Relaxed crystal structures

CsNbOBr4 (C2), relaxed in HSE06:
{"group": "C2", "cell": {"a": 14.986, "b": 4.217, "c": 8.407, "beta": 110.93}, "sites": [["Cs", "2a", 0, 0, 0], ["Nb", "2b", 0, 0.5819, 0.5], ["O", "2b", 0, 0.9873, 0.5], ["Br", "4c", 0.1266, 0.4929, 0.3684], ["Br", "4c", 0.1297, 0.4947, 0.7922]]}

CsNbOBr4 (C2), relaxed in HSEsol:
{"group": "C2", "cell": {"a": 13.511, "b": 4.04, "c": 8.288, "beta": 108.88}, "sites": [["Cs", "2a", 0, 0, 0], ["Nb", "2b", 0, 0.5722, 0.5], ["O", "2b", 0, 1.0002, 0.5], ["Br", "4c", 0.1369, 0.4932, 0.3567], ["Br", "4c", 0.1426, 0.4958, 0.786]]}

K2Nb3Cl9 (C2/m), relaxed in HSE06:
{"group": "C2/m", "cell": {"a": 10.12, "b": 16.962, "c": 9.755, "beta": 114.74}, "sites": [["K", "8j", 0.1083, 0.1607, 0.3269], ["Nb", "4i", 0.3739, 0, 0.12], ["Nb", "8j", 0.1302, 0.4145, 0.1405], ["Cl", "4g", 0, 0.2972, 0], ["Cl", "4i", 0.1899, 0, 0.669], ["Cl", "4i", 0.2153, 0, 0.269], ["Cl", "8j", 0.006, 0.399, 0.3066], ["Cl", "8j", 0.2019, 0.1937, 0.6765], ["Cl", "8j", 0.1979, 0.1022, 0.9757]]}

KNbOI4 (C2), relaxed in HSE06:
{"group": "C2", "cell": {"a": 15.613, "b": 4.242, "c": 8.261, "beta": 105.87}, "sites": [["K", "2a", 0, 0, 0], ["Nb", "2b", 0, 0.5882, 0.5], ["O", "2b", 0, -0.0084, 0.5], ["I", "4c", 0.1299, 0.4972, 0.3331], ["I", "4c", 0.1314, 0.4978, 0.8011]]}

ZrNbO4F (P2221), relaxed in HSE06:
{"group": "P222_1", "cell": {"a": 4.148, "b": 6.191, "c": 7.226}, "sites": [["Zr", "2c", 0, 0.4555, 0.25], ["Nb", "2a", 0.9061, 0, 0], ["O", "2a", 0.4864, 0, 0], ["O", "2c", 0, 0.1108, 0.25], ["O", "4e", 0.0141, 0.3094, 0.5552], ["F", "2d", 0.5, 0.4391, 0.25]]}

ZrNbO4F (Pmma), relaxed in HSE06:
{"group": "Pmma", "cell": {"a": 7.347, "b": 3.976, "c": 6.227}, "sites": [["Zr", "2e", 0.25, 0, 0.46], ["Nb", "2a", 0, 0, 0], ["O", "2b", 0, 0.5, 0], ["O", "2e", 0.25, 0, 0.1147], ["O", "4i", 0.5581, 0, 0.3101], ["F", "2f", 0.25, 0.5, 0.4229]]}

K2Nb3Br9 (C2/m), relaxed in HSE06:
{"group": "C2/m", "cell": {"a": 10.635, "b": 17.787, "c": 10.295, "beta": 114.52}, "sites": [["K", "8j", 0.1096, 0.1605, 0.3332], ["Nb", "4i", 0.3788, 0, 0.1157], ["Nb", "8j", 0.1253, 0.4175, 0.1341], ["Br", "4g", 0, 0.2968, 0], ["Br", "4i", 0.1902, 0, 0.6713], ["Br", "4i", 0.2155, 0, 0.2711], ["Br", "8j", 0.0067, 0.3991, 0.306], ["Br", "8j", 0.2013, 0.1953, 0.6786], ["Br", "8j", 0.1985, 0.1023, 0.9775]]}

KNbSI4 (C2), relaxed in HSE06:
{"group": "C2", "cell": {"a": 15.149, "b": 4.941, "c": 8.056, "beta": 106.9}, "sites": [["K", "2a", 0, 0, 0], ["Nb", "2b", 0, 0.5913, 0.5], ["S", "2b", 0, 0.0232, 0.5], ["I", "4c", 0.1319, 0.5006, 0.3284], ["I", "4c", 0.1365, 0.5007, 0.8113]]}
